Relaxed surfaces of Ru3Ta2Zn2 (I4/mmm)

Miller indices refer to the conventional cell with roughly a = 3.1 Å, c = 21.2 Å. A slab's termination, or an adsorbate's site, needn't be the most stable one. Unless it was free, the lattice is the bulk crystal's, which may come from another functional.

A (001) slab (3 Ru, 2 Ta and 2 Zn atoms), relaxed in r2SCAN:
7
Lattice="3.1461 0 0 0 3.1461 0 0 0 24.1132" pbc="T T F"
Zn 0 0 7.52
Ru 1.573 1.573 9.009
Ta 0 0 10.413
Ru 1.573 1.573 12.057
Ta 0 0 13.701
Ru 1.573 1.573 15.104
Zn 0 0 16.593

A (001) slab with O added as an adsorbate (1 O, 12 Ru, 8 Ta and 8 Zn atoms), relaxed in r2SCAN with the first 16 atoms held:
29
Lattice="6.2922 0 0 0 6.2922 0 0 0 24.1132" pbc="T T F"
Zn 0 0 6.27
Zn 3.146 0 6.27
Zn 0 3.146 6.27
Zn 3.146 3.146 6.27
Ru 1.573 1.573 7.759
Ru 4.719 1.573 7.759
Ru 1.573 4.719 7.759
Ru 4.719 4.719 7.759
Ta 0 0 9.163
Ta 3.146 0 9.163
Ta 0 3.146 9.163
Ta 3.146 3.146 9.163
Ru 1.573 1.573 10.807
Ru 4.719 1.573 10.807
Ru 1.573 4.719 10.807
Ru 4.719 4.719 10.807
Ta 3.147 0.007 12.444
Ta 6.291 0.007 12.444
Ta 0.007 3.156 12.45
Ta 3.139 3.156 12.45
Ru 1.573 1.64 13.815
Ru 4.719 4.697 13.844
Ru 4.719 1.521 13.87
Ru 1.573 4.814 13.852
Zn 3.203 3.071 15.336
Zn 6.235 3.071 15.336
Zn 3.21 0.037 15.443
Zn 6.228 0.037 15.443
O 1.573 5.367 15.935

A (001) slab with O added as an adsorbate (1 O, 12 Ru, 8 Ta and 8 Zn atoms), relaxed in r2SCAN with the first 16 atoms held:
29
Lattice="6.2922 0 0 0 6.2922 0 0 0 24.1132" pbc="T T F"
Zn 0 0 6.27
Zn 3.146 0 6.27
Zn 0 3.146 6.27
Zn 3.146 3.146 6.27
Ru 1.573 1.573 7.759
Ru 4.719 1.573 7.759
Ru 1.573 4.719 7.759
Ru 4.719 4.719 7.759
Ta 0 0 9.163
Ta 3.146 0 9.163
Ta 0 3.146 9.163
Ta 3.146 3.146 9.163
Ru 1.573 1.573 10.807
Ru 4.719 1.573 10.807
Ru 1.573 4.719 10.807
Ru 4.719 4.719 10.807
Ta 6.287 6.287 12.442
Ta 3.14 3.14 12.45
Ta 6.282 3.153 12.453
Ta 3.153 6.282 12.453
Ru 1.53 1.53 13.81
Ru 4.692 1.595 13.837
Ru 1.595 4.692 13.837
Ru 4.753 4.753 13.887
Zn 3.229 3.229 15.347
Zn 3.122 0.066 15.396
Zn 0.066 3.122 15.396
Zn 6.24 6.24 15.435
O 1.311 1.311 15.917

A (001) slab with O added as an adsorbate (1 O, 12 Ru, 8 Ta and 8 Zn atoms), relaxed in r2SCAN with the first 16 atoms held:
29
Lattice="6.2922 0 0 0 6.2922 0 0 0 24.1132" pbc="T T F"
Zn 0 0 6.27
Zn 3.146 0 6.27
Zn 0 3.146 6.27
Zn 3.146 3.146 6.27
Ru 1.573 1.573 7.759
Ru 4.719 1.573 7.759
Ru 1.573 4.719 7.759
Ru 4.719 4.719 7.759
Ta 0 0 9.163
Ta 3.146 0 9.163
Ta 0 3.146 9.163
Ta 3.146 3.146 9.163
Ru 1.573 1.573 10.807
Ru 4.719 1.573 10.807
Ru 1.573 4.719 10.807
Ru 4.719 4.719 10.807
Ta 3.155 3.155 12.45
Ta 6.283 3.155 12.45
Ta 3.155 6.283 12.45
Ta 6.283 6.283 12.45
Ru 1.573 1.573 13.791
Ru 4.719 1.573 13.841
Ru 1.573 4.719 13.841
Ru 4.719 4.719 13.897
Zn 0.02 0.02 15.389
Zn 3.126 0.02 15.389
Zn 0.02 3.126 15.389
Zn 3.126 3.126 15.389
O 1.573 1.573 15.908

A (001) slab (12 Ru, 8 Ta and 8 Zn atoms), relaxed in HSE06+D4 with the first 16 atoms held:
28
Lattice="6.2922 0 0 0 6.2922 0 0 0 24.1132" pbc="T T F"
Zn 0 0 6.27
Zn 3.146 0 6.27
Zn 0 3.146 6.27
Zn 3.146 3.146 6.27
Ru 1.573 1.573 7.759
Ru 4.719 1.573 7.759
Ru 1.573 4.719 7.759
Ru 4.719 4.719 7.759
Ta 0 0 9.163
Ta 3.146 0 9.163
Ta 0 3.146 9.163
Ta 3.146 3.146 9.163
Ru 1.573 1.573 10.807
Ru 4.719 1.573 10.807
Ru 1.573 4.719 10.807
Ru 4.719 4.719 10.807
Ta 0 0 12.441
Ta 3.146 0 12.441
Ta 0 3.146 12.441
Ta 3.146 3.146 12.441
Ru 1.573 1.573 13.801
Ru 4.719 1.573 13.801
Ru 1.573 4.719 13.801
Ru 4.719 4.719 13.801
Zn 0 0 15.319
Zn 3.146 0 15.319
Zn 0 3.146 15.319
Zn 3.146 3.146 15.319

A (001) slab with O added as an adsorbate (1 O, 12 Ru, 8 Ta and 8 Zn atoms), relaxed in HSE06+D4 with the first 16 atoms held:
29
Lattice="6.2922 0 0 0 6.2922 0 0 0 24.1132" pbc="T T F"
Zn 0 0 6.27
Zn 3.146 0 6.27
Zn 0 3.146 6.27
Zn 3.146 3.146 6.27
Ru 1.573 1.573 7.759
Ru 4.719 1.573 7.759
Ru 1.573 4.719 7.759
Ru 4.719 4.719 7.759
Ta 0 0 9.163
Ta 3.146 0 9.163
Ta 0 3.146 9.163
Ta 3.146 3.146 9.163
Ru 1.573 1.573 10.807
Ru 4.719 1.573 10.807
Ru 1.573 4.719 10.807
Ru 4.719 4.719 10.807
Ta 3.15 0.006 12.44
Ta 6.288 0.006 12.44
Ta 0.002 3.149 12.439
Ta 3.144 3.149 12.439
Ru 4.719 1.524 13.832
Ru 1.573 1.618 13.761
Ru 4.719 4.694 13.785
Ru 1.573 4.788 13.805
Zn 3.179 3.071 15.317
Zn 6.259 3.071 15.317
Zn 3.172 0.001 15.416
Zn 6.266 0.001 15.416
O 1.573 5.217 15.912

A (001) slab with O added as an adsorbate (1 O, 12 Ru, 8 Ta and 8 Zn atoms), relaxed in HSE06+D4 with the first 16 atoms held:
29
Lattice="6.2922 0 0 0 6.2922 0 0 0 24.1132" pbc="T T F"
Zn 0 0 6.27
Zn 3.146 0 6.27
Zn 0 3.146 6.27
Zn 3.146 3.146 6.27
Ru 1.573 1.573 7.759
Ru 4.719 1.573 7.759
Ru 1.573 4.719 7.759
Ru 4.719 4.719 7.759
Ta 0 0 9.163
Ta 3.146 0 9.163
Ta 0 3.146 9.163
Ta 3.146 3.146 9.163
Ru 1.573 1.573 10.807
Ru 4.719 1.573 10.807
Ru 1.573 4.719 10.807
Ru 4.719 4.719 10.807
Ta 3.142 3.142 12.439
Ta 6.28 3.155 12.445
Ta 3.155 6.28 12.445
Ta 6.286 6.286 12.439
Ru 1.541 1.541 13.779
Ru 4.699 1.587 13.778
Ru 1.587 4.699 13.778
Ru 4.744 4.744 13.837
Zn 3.226 3.226 15.326
Zn 3.116 0.073 15.373
Zn 0.073 3.116 15.373
Zn 6.262 6.262 15.405
O 1.348 1.348 15.89
